Relaxed point defects in ZrTi2O6 (P1)

Each is one defect in a periodic cell, named by the atoms that it adds and removes. Nearby atoms may have rearranged, and its site needn't be the most stable one. Unless it was free, the lattice is the bulk crystal's, which may come from another functional.

One interstitial Zr atom (O96Ti32Zr17, charge +4), loosely relaxed in r2SCAN:
145
Lattice="9.4365 -5.5436 0.0237 9.449 5.5445 0.0254 0.274 0.0124 14.9991" pbc="T T T"
O 5.872 -1.685 0.811
O 15.384 -1.695 0.805
O 10.551 3.858 0.828
O 10.952 -4.438 0.902
O 10.565 -1.775 0.9
O 10.942 1.148 0.934
O 15.587 1.115 0.948
O 6.168 1.177 1.045
O 8.262 -3.359 1.462
O 13.057 -3.099 1.601
O 8.365 2.27 1.571
O 13.03 2.51 1.558
O 8.445 -0.529 1.745
O 17.868 -0.461 1.74
O 3.789 -0.353 1.699
O 13.227 -0.234 1.721
Ti 14.694 -2.183 2.423
Zr 11.925 -1.553 2.432
Ti 9.478 3.548 2.432
Ti 9.154 -2.198 2.501
Ti 4.927 -1.986 2.486
Ti 2.502 0.693 2.47
Ti 16.609 0.733 2.503
Ti 11.935 1.359 2.547
Ti 7.274 0.734 2.552
O 1.217 -0.399 3.214
O 6.1 -3.187 3.335
O 10.759 -3.034 3.327
O 15.449 -0.568 3.252
O 6.005 -0.478 3.257
O 10.728 -0.212 3.269
O 10.841 2.557 3.417
O 6.201 2.27 3.451
O 8.229 -4.353 3.998
O 13.229 -1.788 4.044
O 3.816 -1.706 4.096
O 8.442 -1.713 4.135
O 8.266 1.143 4.109
O 3.44 1.16 4.073
O 12.962 1.213 4.129
O 8.506 3.816 4.108
Zr 14.305 -0.071 4.933
Zr 4.881 0.014 4.938
Zr 9.573 5.518 4.948
Zr 9.641 -0.013 5.015
Ti 7.161 -2.851 5.054
Ti 7.315 2.709 5.119
Ti 11.976 -2.923 5.227
Ti 12.04 2.796 5.165
O 15.66 1.145 5.808
O 10.94 -4.377 5.87
O 6.014 -1.677 5.917
O 10.745 -1.683 5.922
O 15.466 -1.697 5.942
O 6.258 1.171 5.851
O 10.98 1.222 5.853
O 10.755 3.908 5.957
O 8.356 -3.219 6.587
O 3.832 -0.521 6.594
O 13.265 -0.547 6.593
O 17.966 -0.544 6.643
O 8.41 2.316 6.638
O 13.114 -3.237 6.656
O 8.559 -0.539 6.657
O 13.118 2.352 6.672
Ti 9.524 -2.051 7.541
Ti 4.852 -2 7.541
Ti 9.586 3.522 7.542
Ti 14.33 -1.994 7.568
Zr 2.521 0.612 7.61
Zr 7.237 0.65 7.58
Zr 11.961 0.641 7.581
Zr 16.659 0.668 7.57
O 6.089 -3.16 8.347
O 10.822 -3.17 8.366
O 1.017 -0.442 8.392
O 5.763 -0.426 8.422
O 10.484 -0.438 8.424
O 15.197 -0.433 8.424
O 6.109 2.385 8.37
O 10.822 2.374 8.377
O 8.381 -1.672 9.096
O 3.641 -1.618 9.061
O 13.098 -1.638 9.089
O 8.396 3.882 9.108
O 8.256 -4.414 9.244
O 3.569 1.146 9.263
O 8.266 1.133 9.29
O 12.998 1.137 9.275
Ti 7.142 -2.787 9.946
Ti 11.879 -2.757 9.947
Ti 11.897 2.768 9.947
Ti 9.555 -0.029 10.047
Ti 7.176 2.761 9.958
Ti 4.825 -0.032 10.052
Ti 14.242 -0.043 10.089
Ti 18.941 -0.047 10.06
O 5.872 -1.656 10.744
O 10.63 3.903 10.745
O 15.312 -1.667 10.763
O 10.606 -1.643 10.765
O 10.712 -4.419 10.877
O 15.434 1.137 10.922
O 10.705 1.152 10.937
O 5.977 1.152 10.956
O 8.062 -3.178 11.578
O 12.781 -3.171 11.595
O 3.74 -0.433 11.607
O 8.472 -0.414 11.635
O 17.91 -0.43 11.641
O 8.061 2.374 11.619
O 12.802 2.366 11.578
O 13.184 -0.421 11.656
Ti 2.461 0.705 12.314
Ti 7.223 0.725 12.426
Ti 11.941 0.74 12.438
Ti 16.667 0.712 12.432
Zr 4.849 -2.196 12.473
Zr 14.339 -2.241 12.499
Zr 9.54 -2.142 12.47
Zr 9.612 3.37 12.45
O 1.326 -0.484 13.228
O 6.088 -0.543 13.24
O 15.507 -0.546 13.232
O 10.779 -0.494 13.297
O 6.124 -3.41 13.525
O 10.845 -3.373 13.482
O 10.891 2.221 13.518
O 6.163 2.11 13.595
O 8.332 -4.388 13.935
O 3.663 1.184 13.905
O 8.377 1.133 14.005
O 13.084 1.234 13.956
O 8.557 -1.665 14.228
O 13.27 -1.656 14.222
O 3.835 -1.588 14.175
O 8.579 3.88 14.201
Ti 12.083 -3.001 14.8
Zr 9.728 -5.462 14.949
Ti 7.3 -2.873 14.928
Zr 5.106 0.098 14.925
Zr 14.473 0.101 14.886
Ti 12.055 2.767 14.934
Zr 9.781 0.049 14.994
Ti 7.465 2.62 14.969

One interstitial Zr atom (O96Ti32Zr17, charge +3, atomic moments summing to 0.9 μB), loosely relaxed in r2SCAN:
145
Lattice="9.4365 -5.5436 0.0237 9.449 5.5445 0.0254 0.274 0.0124 14.9991" pbc="T T T"
O 5.87 -1.684 0.807
O 15.377 -1.676 0.796
O 10.551 3.858 0.828
O 10.944 -4.449 0.919
O 10.547 -1.778 0.885
O 10.929 1.149 0.932
O 15.586 1.121 0.948
O 6.166 1.179 1.037
O 8.282 -3.357 1.444
O 13.072 -3.146 1.564
O 8.349 2.289 1.582
O 13.027 2.496 1.56
O 8.437 -0.5 1.749
O 17.879 -0.455 1.742
O 3.789 -0.374 1.694
O 13.208 -0.235 1.723
Ti 14.653 -2.168 2.437
Zr 11.94 -1.613 2.424
Ti 9.48 3.548 2.438
Ti 9.183 -2.178 2.477
Ti 4.923 -1.995 2.476
Ti 2.503 0.665 2.471
Ti 16.618 0.745 2.502
Ti 11.934 1.319 2.546
Ti 7.257 0.753 2.554
O 1.219 -0.418 3.223
O 6.111 -3.178 3.33
O 6.001 -0.481 3.251
O 15.466 -0.539 3.258
O 10.758 -0.229 3.272
O 10.778 -3.059 3.365
O 10.843 2.539 3.409
O 6.171 2.26 3.477
O 8.237 -4.345 4.004
O 13.236 -1.792 4.072
O 3.817 -1.707 4.095
O 8.446 -1.7 4.139
O 3.443 1.148 4.066
O 8.266 1.145 4.114
O 12.971 1.215 4.129
O 8.504 3.815 4.112
Zr 14.312 -0.071 4.933
Zr 4.891 0.017 4.931
Ti 7.181 -2.836 5.038
Zr 9.644 -0.02 5.001
Zr 9.572 5.519 4.951
Ti 7.297 2.703 5.102
Ti 12.037 2.792 5.148
Ti 11.96 -2.927 5.198
O 10.979 1.217 5.849
O 15.664 1.151 5.806
O 10.936 -4.389 5.879
O 6.016 -1.677 5.916
O 10.747 -1.685 5.926
O 15.467 -1.695 5.946
O 6.257 1.164 5.868
O 10.753 3.899 5.953
O 8.358 -3.211 6.589
O 3.836 -0.516 6.592
O 13.273 -0.535 6.607
O 17.969 -0.536 6.65
O 8.403 2.324 6.641
O 13.112 -3.232 6.656
O 8.568 -0.529 6.657
O 13.112 2.36 6.669
Ti 4.853 -1.996 7.532
Ti 9.53 -2.047 7.538
Ti 9.58 3.52 7.537
Ti 14.317 -2.007 7.559
Zr 2.522 0.619 7.604
Zr 11.955 0.645 7.579
Zr 7.242 0.651 7.589
Zr 16.651 0.671 7.57
O 6.089 -3.155 8.345
O 10.82 -3.168 8.366
O 1.022 -0.441 8.393
O 5.763 -0.426 8.423
O 10.487 -0.436 8.43
O 15.2 -0.434 8.427
O 6.107 2.385 8.375
O 10.821 2.377 8.376
O 8.379 -1.667 9.093
O 3.642 -1.62 9.062
O 13.099 -1.64 9.091
O 8.398 3.881 9.109
O 8.258 -4.413 9.242
O 3.57 1.148 9.264
O 8.269 1.135 9.296
O 12.997 1.137 9.272
Ti 7.147 -2.785 9.946
Ti 11.877 -2.758 9.948
Ti 11.898 2.768 9.947
Ti 7.173 2.763 9.958
Ti 4.824 -0.03 10.056
Ti 9.555 -0.032 10.056
Ti 14.242 -0.047 10.083
Ti 18.946 -0.046 10.057
O 5.875 -1.657 10.745
O 10.628 3.899 10.747
O 15.309 -1.669 10.767
O 10.602 -1.646 10.766
O 10.71 -4.417 10.876
O 10.708 1.148 10.938
O 15.436 1.135 10.914
O 5.977 1.152 10.958
O 8.067 -3.176 11.574
O 12.778 -3.165 11.587
O 3.738 -0.431 11.602
O 8.472 -0.413 11.64
O 17.908 -0.427 11.637
O 8.061 2.376 11.618
O 12.806 2.366 11.577
O 13.183 -0.419 11.652
Ti 2.457 0.711 12.332
Ti 7.231 0.729 12.433
Ti 11.944 0.739 12.442
Ti 16.663 0.714 12.427
Zr 4.847 -2.187 12.474
Zr 9.557 -2.163 12.483
Zr 14.331 -2.242 12.507
Zr 9.608 3.371 12.456
O 1.324 -0.493 13.228
O 6.084 -0.534 13.242
O 15.502 -0.538 13.225
O 10.778 -0.494 13.291
O 6.126 -3.4 13.517
O 10.841 -3.399 13.484
O 10.897 2.223 13.515
O 6.165 2.119 13.594
O 8.327 -4.385 13.927
O 3.67 1.177 13.873
O 8.377 1.144 14.005
O 13.083 1.23 13.96
O 8.552 -1.661 14.222
O 3.832 -1.588 14.178
O 13.277 -1.647 14.218
O 8.579 3.888 14.201
Ti 12.103 -2.996 14.838
Zr 9.724 -5.45 14.948
Ti 7.303 -2.873 14.931
Zr 5.095 0.115 14.92
Zr 14.475 0.091 14.894
Ti 12.054 2.765 14.942
Zr 9.77 0.048 14.992
Ti 7.443 2.647 14.986

One interstitial Ti atom (O96Ti33Zr16, charge +4), loosely relaxed in r2SCAN:
145
Lattice="9.4365 -5.5436 0.0237 9.449 5.5445 0.0254 0.274 0.0124 14.9991" pbc="T T T"
O 5.867 -1.702 0.818
O 15.338 -1.707 0.822
O 10.554 3.857 0.831
O 10.938 -4.429 0.922
O 15.585 1.1 0.948
O 10.919 1.164 0.933
O 10.655 -1.74 0.982
O 6.163 1.154 1.017
O 8.275 -3.34 1.485
O 12.993 -3.051 1.648
O 8.349 2.275 1.567
O 13.041 2.445 1.561
O 8.469 -0.509 1.747
O 17.868 -0.464 1.747
O 3.778 -0.36 1.705
O 13.103 -0.345 1.739
Ti 9.484 3.519 2.432
Ti 9.213 -2.163 2.474
Ti 14.628 -2.159 2.452
Ti 4.918 -2.01 2.489
Ti 11.924 -1.603 2.471
Ti 2.496 0.702 2.481
Ti 7.252 0.739 2.541
Ti 16.625 0.733 2.505
Ti 11.937 1.261 2.534
O 15.413 -0.544 3.241
O 1.226 -0.414 3.219
O 6.102 -3.188 3.34
O 10.829 -3.008 3.308
O 6.005 -0.485 3.251
O 10.8 -0.334 3.25
O 6.178 2.278 3.432
O 10.832 2.491 3.4
O 8.221 -4.379 4.018
O 13.17 -1.763 3.991
O 3.81 -1.712 4.091
O 8.477 -1.735 4.118
O 8.264 1.128 4.097
O 3.456 1.16 4.075
O 12.966 1.208 4.121
O 8.504 3.797 4.102
Zr 14.303 -0.058 4.947
Zr 4.883 0.002 4.937
Zr 9.571 5.488 4.948
Ti 7.171 -2.852 5.046
Zr 9.647 -0.031 4.988
Ti 7.304 2.698 5.114
Ti 12.024 2.783 5.134
Ti 11.966 -2.917 5.195
O 10.929 -4.373 5.845
O 6.262 1.163 5.845
O 10.974 1.207 5.837
O 15.659 1.153 5.814
O 6.019 -1.682 5.912
O 10.745 -1.689 5.918
O 15.449 -1.705 5.916
O 10.753 3.895 5.952
O 8.355 -3.208 6.592
O 13.105 -3.227 6.638
O 3.832 -0.518 6.599
O 8.573 -0.525 6.633
O 13.255 -0.549 6.594
O 17.961 -0.544 6.65
O 8.4 2.326 6.637
O 13.109 2.356 6.657
Ti 4.842 -2.003 7.538
Ti 9.535 -2.042 7.533
Ti 9.578 3.525 7.549
Ti 14.318 -2.001 7.564
Zr 2.511 0.627 7.588
Zr 7.242 0.646 7.579
Zr 11.953 0.649 7.573
Zr 16.665 0.677 7.578
O 6.09 -3.155 8.35
O 10.82 -3.166 8.366
O 1.023 -0.436 8.393
O 5.758 -0.423 8.415
O 10.487 -0.436 8.424
O 15.196 -0.431 8.412
O 6.11 2.386 8.361
O 10.822 2.377 8.375
O 8.378 -1.657 9.083
O 3.65 -1.629 9.071
O 13.106 -1.649 9.093
O 8.399 3.887 9.11
O 8.264 -4.406 9.25
O 3.56 1.141 9.255
O 8.273 1.136 9.283
O 12.999 1.137 9.267
Ti 7.151 -2.778 9.945
Ti 11.88 -2.764 9.951
Ti 4.822 -0.029 10.045
Ti 9.556 -0.03 10.05
Ti 7.178 2.762 9.953
Ti 11.892 2.766 9.952
Ti 14.25 -0.032 10.076
Ti 18.958 -0.037 10.07
O 5.879 -1.647 10.739
O 15.326 -1.652 10.762
O 10.607 -1.647 10.766
O 10.625 3.902 10.751
O 10.719 -4.413 10.901
O 10.717 1.145 10.931
O 15.436 1.147 10.924
O 5.987 1.154 10.937
O 8.071 -3.17 11.577
O 12.791 -3.169 11.6
O 3.745 -0.418 11.616
O 8.479 -0.408 11.642
O 13.19 -0.414 11.646
O 17.91 -0.414 11.647
O 8.075 2.379 11.605
O 12.805 2.367 11.582
Ti 2.482 0.722 12.352
Ti 7.223 0.738 12.417
Ti 11.949 0.743 12.437
Ti 16.666 0.73 12.438
Zr 4.856 -2.185 12.462
Zr 14.339 -2.211 12.491
Zr 9.553 -2.146 12.481
Zr 9.606 3.383 12.465
O 1.327 -0.473 13.238
O 6.09 -0.526 13.234
O 10.786 -0.492 13.301
O 15.49 -0.508 13.254
O 6.149 -3.367 13.513
O 10.863 -3.347 13.515
O 10.896 2.223 13.518
O 6.176 2.149 13.566
O 8.342 -4.374 13.942
O 3.664 1.189 13.948
O 8.376 1.155 13.998
O 13.087 1.218 13.965
O 13.275 -1.654 14.218
O 3.839 -1.602 14.178
O 8.565 3.893 14.209
O 8.577 -1.659 14.251
Ti 12.093 -2.966 14.855
Ti 7.308 -2.875 14.935
Zr 5.093 0.065 14.928
Zr 14.448 0.071 14.921
Ti 12.057 2.757 14.945
Zr 9.731 -5.459 14.961
Zr 9.775 0.074 14.981
Ti 7.437 2.635 14.969

One interstitial Ti atom (O96Ti33Zr16, charge +3, atomic moments summing to 0.9 μB), loosely relaxed in r2SCAN:
145
Lattice="9.4365 -5.5436 0.0237 9.449 5.5445 0.0254 0.274 0.0124 14.9991" pbc="T T T"
O 5.865 -1.704 0.812
O 15.332 -1.695 0.822
O 10.554 3.851 0.833
O 10.936 -4.445 0.932
O 10.629 -1.748 0.941
O 15.597 1.106 0.946
O 10.908 1.158 0.926
O 6.164 1.151 1.001
O 8.302 -3.325 1.481
O 13.012 -3.109 1.609
O 8.333 2.292 1.575
O 13.037 2.427 1.566
O 8.45 -0.481 1.744
O 3.774 -0.385 1.7
O 13.108 -0.344 1.743
O 17.88 -0.457 1.754
Ti 9.489 3.513 2.441
Ti 9.264 -2.127 2.454
Ti 14.564 -2.122 2.47
Ti 4.91 -2.022 2.476
Ti 11.931 -1.676 2.46
Ti 2.496 0.671 2.482
Ti 16.635 0.746 2.509
Ti 7.231 0.755 2.539
Ti 11.933 1.202 2.531
O 5.996 -0.485 3.243
O 1.229 -0.439 3.228
O 10.796 -0.344 3.247
O 6.111 -3.179 3.335
O 10.835 -3.051 3.339
O 15.433 -0.516 3.251
O 6.142 2.287 3.44
O 10.831 2.469 3.393
O 8.228 -4.373 4.03
O 13.183 -1.768 4.034
O 3.809 -1.717 4.089
O 8.478 -1.725 4.117
O 3.457 1.143 4.072
O 8.25 1.134 4.101
O 12.969 1.206 4.121
O 8.502 3.795 4.108
Zr 14.31 -0.055 4.947
Zr 4.892 -0.001 4.931
Ti 7.191 -2.838 5.031
Zr 9.647 -0.033 4.965
Zr 9.571 5.49 4.952
Ti 7.282 2.696 5.093
Ti 12.017 2.775 5.116
Ti 11.954 -2.914 5.166
O 10.972 1.203 5.835
O 15.661 1.158 5.814
O 10.928 -4.383 5.856
O 6.02 -1.682 5.91
O 10.745 -1.689 5.919
O 15.448 -1.701 5.924
O 6.254 1.161 5.854
O 10.75 3.886 5.947
O 8.357 -3.197 6.594
O 13.102 -3.222 6.641
O 3.835 -0.514 6.599
O 8.581 -0.514 6.631
O 13.265 -0.535 6.613
O 8.39 2.337 6.635
O 17.967 -0.534 6.657
O 13.103 2.363 6.653
Ti 4.843 -2.002 7.529
Ti 9.539 -2.035 7.528
Ti 9.572 3.523 7.542
Ti 14.307 -2.012 7.557
Zr 2.512 0.635 7.586
Zr 7.246 0.649 7.579
Zr 11.948 0.658 7.573
Zr 16.658 0.684 7.574
O 6.09 -3.151 8.35
O 10.818 -3.161 8.366
O 1.028 -0.435 8.395
O 5.76 -0.422 8.414
O 10.49 -0.433 8.427
O 15.202 -0.431 8.418
O 6.11 2.387 8.366
O 10.82 2.382 8.376
O 8.377 -1.653 9.082
O 13.109 -1.651 9.098
O 3.652 -1.634 9.071
O 8.401 3.885 9.112
O 8.265 -4.407 9.248
O 3.56 1.142 9.257
O 8.275 1.137 9.285
O 13 1.136 9.267
Ti 7.156 -2.776 9.945
Ti 11.88 -2.766 9.952
Ti 4.822 -0.028 10.048
Ti 7.176 2.764 9.953
Ti 11.893 2.766 9.953
Ti 9.556 -0.031 10.056
Ti 14.252 -0.035 10.073
Ti 18.961 -0.037 10.069
O 5.882 -1.647 10.739
O 15.327 -1.652 10.768
O 10.604 -1.649 10.766
O 10.625 3.9 10.756
O 10.718 -4.41 10.901
O 10.721 1.143 10.929
O 15.439 1.146 10.921
O 5.988 1.153 10.938
O 8.075 -3.167 11.573
O 12.792 -3.164 11.595
O 3.745 -0.417 11.613
O 8.479 -0.406 11.643
O 13.19 -0.412 11.646
O 17.91 -0.412 11.647
O 8.078 2.38 11.605
O 12.812 2.367 11.58
Ti 2.479 0.728 12.367
Ti 7.231 0.743 12.425
Ti 11.951 0.743 12.443
Ti 16.664 0.733 12.439
Zr 4.858 -2.18 12.465
Zr 9.565 -2.162 12.488
Zr 14.334 -2.209 12.497
Zr 9.602 3.385 12.474
O 1.326 -0.477 13.24
O 6.085 -0.516 13.236
O 10.782 -0.488 13.291
O 15.488 -0.498 13.256
O 6.157 -3.356 13.509
O 10.866 -3.364 13.512
O 10.907 2.23 13.513
O 6.179 2.161 13.563
O 8.344 -4.37 13.937
O 3.667 1.184 13.924
O 8.38 1.166 13.995
O 13.09 1.214 13.968
O 8.574 -1.654 14.241
O 3.838 -1.606 14.18
O 13.28 -1.65 14.218
O 8.564 3.9 14.211
Ti 12.105 -2.959 14.888
Ti 7.318 -2.873 14.944
Zr 5.083 0.074 14.925
Zr 14.449 0.068 14.941
Zr 9.726 -5.453 14.966
Zr 9.761 0.069 14.977
Ti 7.418 2.659 14.986
Ti 12.06 2.75 14.959

O in place of one Zr atom (O97Ti32Zr15, charge -2), loosely relaxed in r2SCAN:
144
Lattice="9.4365 -5.5436 0.0237 9.449 5.5445 0.0254 0.274 0.0124 14.9991" pbc="T T T"
Ti 11.788 -2.956 0.04
Ti 11.84 2.681 0.036
Ti 7.163 2.74 0.119
O 5.85 -1.69 0.83
O 10.618 -1.714 0.807
O 10.606 3.841 0.841
O 15.347 -1.683 0.907
O 15.669 1.131 0.925
O 10.876 -4.417 0.966
O 6.236 1.112 0.996
O 10.93 1.105 0.953
O 13.068 -3.268 1.587
O 8.332 -3.195 1.565
O 8.378 2.311 1.555
O 13.065 2.307 1.577
O 13.176 -0.476 1.674
O 3.741 -0.429 1.726
O 8.502 -0.415 1.732
O 17.91 -0.417 1.735
Ti 9.58 -2.074 2.438
Ti 4.829 -2.093 2.454
Ti 14.276 -2.106 2.481
Ti 2.516 0.735 2.499
Ti 7.231 0.706 2.532
Ti 11.974 0.705 2.484
Ti 16.672 0.743 2.508
Ti 9.615 3.481 2.471
O 1.256 -0.47 3.215
O 10.723 -0.472 3.239
O 15.423 -0.453 3.238
O 6.1 -3.166 3.34
O 5.993 -0.484 3.252
O 10.828 -3.159 3.356
O 6.107 2.37 3.366
O 10.824 2.375 3.366
O 8.2 -4.402 4.076
O 3.788 -1.752 4.081
O 13.233 -1.751 4.083
O 8.518 -1.745 4.085
O 3.482 1.136 4.079
O 8.22 1.147 4.101
O 12.932 1.132 4.072
O 8.516 3.8 4.08
Zr 4.888 -0.042 4.934
Zr 9.624 -0.04 4.934
Zr 14.332 -0.039 4.932
Zr 9.601 5.491 4.944
Ti 7.233 -2.82 4.975
Ti 11.933 -2.816 5.002
Ti 7.217 2.73 4.994
Ti 11.923 2.717 5.005
O 10.925 -4.36 5.803
O 6.222 1.178 5.814
O 10.953 1.176 5.83
O 15.657 1.187 5.815
O 6.009 -1.686 5.884
O 10.728 -1.688 5.896
O 15.458 -1.675 5.895
O 10.745 3.861 5.88
O 8.352 -3.169 6.591
O 13.068 -3.166 6.6
O 3.821 -0.496 6.616
O 8.56 -0.484 6.625
O 13.236 -0.515 6.589
O 17.979 -0.502 6.647
O 8.361 2.378 6.604
O 13.094 2.369 6.61
Ti 4.827 -2.015 7.483
Ti 9.544 -2.027 7.522
Zr 2.478 0.72 7.526
Ti 14.238 -1.991 7.563
Zr 7.241 0.719 7.561
Zr 11.973 0.69 7.581
Zr 16.627 0.685 7.563
Ti 9.507 3.532 7.569
O 6.085 -3.132 8.333
O 10.79 -3.141 8.35
O 6.087 2.416 8.344
O 1.036 -0.416 8.358
O 5.777 -0.412 8.376
O 10.503 -0.418 8.426
O 15.14 -0.371 8.355
O 10.821 2.406 8.354
O 8.386 -1.658 9.081
O 13.1 -1.654 9.094
O 3.683 -1.644 9.087
O 8.392 3.857 9.091
O 8.233 -4.422 9.244
O 3.57 1.136 9.206
O 8.306 1.125 9.261
O 12.972 1.173 9.273
Ti 7.161 -2.781 9.933
Ti 11.921 2.739 9.934
Ti 11.883 -2.786 10.048
Ti 4.811 -0.032 10.001
Ti 9.558 -0.033 10.046
Ti 7.071 2.777 10.019
Ti 18.978 -0.043 10.069
Ti 14.275 -0.137 10.175
O 5.896 -1.638 10.725
O 15.386 -1.549 10.666
O 10.603 3.89 10.729
O 10.561 -1.651 10.8
O 6.06 1.117 10.829
O 10.698 -4.418 10.861
O 10.672 1.174 10.944
O 15.425 1.186 10.956
O 8.109 -3.105 11.536
O 12.738 -3.226 11.556
O 3.782 -0.396 11.606
O 17.935 -0.39 11.645
O 13.067 -0.306 11.564
O 12.764 2.431 11.632
O 8.447 -0.374 11.657
O 8.024 2.425 11.66
Ti 2.585 0.83 12.389
Ti 7.212 0.76 12.377
Ti 16.678 0.786 12.435
Zr 4.881 -2.151 12.463
Ti 11.939 0.757 12.455
Zr 9.63 3.401 12.473
Zr 9.56 -2.165 12.563
O 14.408 -2.511 13.236
O 1.303 -0.471 13.205
O 6.033 -0.448 13.229
O 10.752 -0.467 13.296
O 15.717 -0.344 13.396
O 10.949 -3.286 13.528
O 6.221 -3.238 13.517
O 10.85 2.199 13.604
O 5.928 2.126 13.829
O 8.474 -4.209 13.913
O 3.528 1.036 14.049
O 13.098 1.14 13.988
O 8.253 1.243 13.98
O 13.557 -1.867 14.229
O 3.855 -1.671 14.204
O 8.539 -1.541 14.245
O 8.58 3.93 14.226
Zr 9.736 -5.461 14.912
Zr 14.545 0.061 14.929
Zr 9.713 0.174 14.946
Ti 7.374 -2.814 15.015
Zr 5.063 0.115 14.962

O in place of one Zr atom (O97Ti32Zr15, charge -4), loosely relaxed in r2SCAN:
144
Lattice="9.4365 -5.5436 0.0237 9.449 5.5445 0.0254 0.274 0.0124 14.9991" pbc="T T T"
Ti 7.063 -2.882 0.018
Ti 11.859 2.687 0.037
Ti 7.252 2.727 0.177
O 5.827 -1.712 0.834
O 10.524 -1.719 0.848
O 10.604 3.837 0.848
O 15.337 -1.729 0.904
O 10.953 1.087 0.927
O 15.601 1.089 0.91
O 10.845 -4.408 0.997
O 6.272 1.068 1.033
O 8.276 -3.215 1.581
O 13.058 -3.238 1.599
O 8.402 2.304 1.606
O 13.027 2.342 1.618
O 3.739 -0.405 1.743
O 17.891 -0.424 1.722
O 8.483 -0.44 1.795
O 13.229 -0.429 1.79
Ti 9.569 -2.104 2.424
Ti 4.825 -2.1 2.47
Ti 14.274 -2.098 2.483
Ti 11.975 0.719 2.5
Ti 16.637 0.736 2.469
Ti 2.502 0.775 2.466
Ti 9.652 3.513 2.506
Ti 7.213 0.693 2.58
O 1.25 -0.463 3.224
O 6.066 -3.186 3.349
O 5.98 -0.501 3.28
O 10.732 -0.472 3.254
O 15.442 -0.477 3.267
O 10.812 -3.165 3.388
O 6.112 2.361 3.376
O 10.823 2.373 3.376
O 8.182 -4.403 4.066
O 3.771 -1.751 4.096
O 8.504 -1.751 4.112
O 13.239 -1.762 4.112
O 3.471 1.14 4.083
O 8.226 1.148 4.131
O 12.921 1.139 4.105
O 8.52 3.809 4.092
Zr 9.627 -0.06 4.937
Zr 0.146 -0.019 4.916
Zr 4.859 -0.039 4.947
Zr 14.333 -0.036 4.934
Ti 7.244 -2.828 4.995
Ti 11.937 -2.819 5.012
Ti 7.219 2.735 4.99
Ti 11.937 2.712 5.042
O 10.929 -4.364 5.823
O 6.214 1.173 5.808
O 10.94 1.168 5.844
O 15.655 1.176 5.832
O 5.992 -1.697 5.882
O 10.732 -1.69 5.912
O 15.456 -1.678 5.896
O 10.731 3.859 5.881
O 8.348 -3.17 6.593
O 13.074 -3.173 6.609
O 3.8 -0.506 6.616
O 8.546 -0.494 6.622
O 13.235 -0.516 6.589
O 17.98 -0.498 6.635
O 8.359 2.382 6.594
O 13.086 2.36 6.614
Ti 4.834 -2.028 7.492
Ti 9.521 3.524 7.546
Ti 9.556 -2.002 7.569
Ti 14.248 -1.989 7.558
Zr 2.493 0.726 7.551
Zr 7.234 0.709 7.55
Zr 11.946 0.652 7.6
Zr 16.641 0.683 7.574
O 6.088 -3.143 8.34
O 1.044 -0.417 8.347
O 5.77 -0.435 8.338
O 15.143 -0.369 8.343
O 6.102 2.424 8.296
O 10.823 2.4 8.342
O 10.793 -3.143 8.358
O 10.483 -0.44 8.423
O 3.677 -1.655 9.069
O 8.367 -1.663 9.095
O 13.101 -1.649 9.095
O 8.402 3.874 9.063
O 8.254 -4.421 9.242
O 3.586 1.147 9.217
O 8.351 1.149 9.193
O 12.974 1.16 9.264
Ti 11.928 2.723 9.926
Ti 7.161 -2.802 9.958
Ti 4.839 -0.046 10.005
Ti 7.116 2.754 9.982
Ti 9.562 5.498 10.045
Ti 11.895 -2.784 10.068
Ti 9.485 -0.011 10.139
Ti 14.285 -0.161 10.177
O 15.404 -1.573 10.618
O 6.141 1.054 10.647
O 5.873 -1.677 10.723
O 10.618 3.899 10.715
O 10.736 -4.421 10.832
O 10.569 -1.628 10.795
O 15.461 1.154 10.933
O 10.7 1.192 10.954
O 8.134 -3.127 11.547
O 12.745 -3.165 11.587
O 3.793 -0.354 11.615
O 17.951 -0.383 11.644
O 13.084 -0.278 11.574
O 8.122 2.42 11.573
O 12.792 2.444 11.601
O 8.444 -0.335 11.65
Ti 2.595 0.874 12.408
Zr 4.868 -2.135 12.49
Zr 9.533 -2.079 12.546
Ti 11.948 0.784 12.468
Ti 16.676 0.761 12.453
Ti 7.054 0.966 12.519
Zr 9.649 3.404 12.467
O 5.716 2.295 12.67
O 6.021 -0.473 13.219
O 1.315 -0.443 13.195
O 10.735 -0.413 13.307
O 15.674 -0.405 13.334
O 10.889 -3.271 13.508
O 6.248 -3.235 13.468
O 10.94 2.28 13.564
O 8.413 -4.28 13.966
O 13.158 1.226 13.97
O 8.386 1.288 13.99
O 6 1.942 14.036
O 3.533 1.084 14.063
O 3.852 -1.625 14.226
O 8.59 3.927 14.222
O 8.511 -1.565 14.27
O 13.19 -1.605 14.352
Zr 9.774 -5.447 14.917
Zr 14.45 -0.106 14.857
Ti 12.114 -2.846 14.96
Zr 5.065 0.104 14.976
Zr 9.705 0.109 15.013
